Relaxed surfaces of Sm2Ga2Se (R-3m)

Miller indices refer to the conventional cell with roughly a = 4.2 Å, c = 23.1 Å. A slab's termination, or an adsorbate's site, needn't be the most stable one. Unless it was free, the lattice is the bulk crystal's, which may come from another functional.

A (01-15) slab (6 Ga, 3 Se and 6 Sm atoms), relaxed in RPBE:
15
Lattice="4.2426 0 0 2.1213 9.9195 0 0 0 21.8522" pbc="T T F"
Ga 4.244 3.417 7.644
Se 4.243 7.677 7.947
Sm 2.121 5.531 8.071
Ga 2.122 2.195 8.202
Sm 2.122 9.812 8.314
Ga 2.122 1.009 10.526
Sm 4.243 3.208 10.852
Se 2.121 5.383 10.926
Sm 4.243 7.558 11
Ga 2.121 9.757 11.326
Sm 2.121 0.954 13.538
Ga 2.121 8.571 13.65
Sm 2.121 5.235 13.781
Se 4.242 3.089 13.905
Ga 4.242 7.349 14.209

A (01-15) slab with C added as an adsorbate (1 C, 12 Ga, 6 Se and 12 Sm atoms), relaxed in RPBE with the first 16 atoms held:
31
Lattice="8.4852 0 0 2.1213 9.9195 0 0 0 21.8522" pbc="T T F"
Ga 4.244 3.417 6.394
Ga 8.486 3.417 6.394
Se 4.243 7.677 6.697
Se 8.486 7.677 6.697
Sm 2.121 5.531 6.821
Sm 6.364 5.531 6.821
Ga 2.122 2.195 6.952
Ga 6.365 2.195 6.952
Sm 2.122 9.812 7.064
Sm 6.365 9.812 7.064
Ga 2.122 1.009 9.276
Ga 6.364 1.009 9.276
Sm 4.243 3.208 9.602
Sm 8.485 3.208 9.602
Se 2.121 5.383 9.676
Se 6.364 5.383 9.676
Sm 4.242 7.581 9.739
Sm 8.488 7.565 9.899
Ga 2.117 9.781 10.094
Ga 6.371 9.772 10.089
Sm 2.155 1.009 12.295
Sm 6.343 1.191 12.29
C 8.481 7.107 12.4
Sm 1.938 5.496 12.517
Sm 6.55 5.485 12.513
Ga 6.516 8.637 12.464
Ga 1.982 8.655 12.462
Se 4.205 3.229 12.647
Se 8.522 3.196 12.693
Ga 4.245 7.41 12.939
Ga 8.494 8.281 14.337

A (01-15) slab with C added as an adsorbate (1 C, 12 Ga, 6 Se and 12 Sm atoms), relaxed in RPBE with the first 16 atoms held:
31
Lattice="8.4852 0 0 2.1213 9.9195 0 0 0 21.8522" pbc="T T F"
Ga 4.244 3.417 6.394
Ga 8.486 3.417 6.394
Se 4.243 7.677 6.697
Se 8.486 7.677 6.697
Sm 2.121 5.531 6.821
Sm 6.364 5.531 6.821
Ga 2.122 2.195 6.952
Ga 6.365 2.195 6.952
Sm 2.122 9.812 7.064
Sm 6.365 9.812 7.064
Ga 2.122 1.009 9.276
Ga 6.364 1.009 9.276
Sm 4.243 3.208 9.602
Sm 8.485 3.208 9.602
Se 2.121 5.383 9.676
Se 6.364 5.383 9.676
Sm 4.242 7.537 9.748
Sm 8.486 7.609 9.996
Ga 2.149 9.763 10.077
Ga 6.336 9.768 10.082
Sm 2.11 0.961 12.296
Sm 6.376 1.074 12.252
Sm 2.194 5.136 12.521
Sm 6.287 5.123 12.522
Ga 2.091 8.624 12.519
Ga 6.394 8.636 12.518
C 8.486 8.698 12.618
Se 4.208 3.08 12.7
Se 8.53 3.098 12.65
Ga 4.249 7.29 13.174
Ga 8.474 6.936 13.448

A (01-15) slab (12 Ga, 6 Se and 12 Sm atoms), relaxed in RPBE with the first 16 atoms held:
30
Lattice="8.4852 0 0 2.1213 9.9195 0 0 0 21.8522" pbc="T T F"
Ga 4.244 3.417 6.394
Ga 8.486 3.417 6.394
Se 4.243 7.677 6.697
Se 8.486 7.677 6.697
Sm 2.121 5.531 6.821
Sm 6.364 5.531 6.821
Ga 2.122 2.195 6.952
Ga 6.365 2.195 6.952
Sm 2.122 9.812 7.064
Sm 6.365 9.812 7.064
Ga 2.122 1.009 9.276
Ga 6.364 1.009 9.276
Sm 4.243 3.208 9.602
Sm 8.485 3.208 9.602
Se 2.121 5.383 9.676
Se 6.364 5.383 9.676
Sm 8.484 7.566 9.75
Sm 4.241 7.564 9.75
Ga 2.122 9.758 10.076
Ga 6.364 9.758 10.077
Sm 2.124 0.958 12.289
Sm 6.366 0.956 12.292
Ga 2.122 8.592 12.426
Ga 6.362 8.593 12.428
Sm 2.119 5.242 12.529
Sm 6.364 5.241 12.53
Se 4.242 3.1 12.653
Se 8.488 3.1 12.657
Ga 4.242 7.349 12.946
Ga 8.484 7.353 12.947
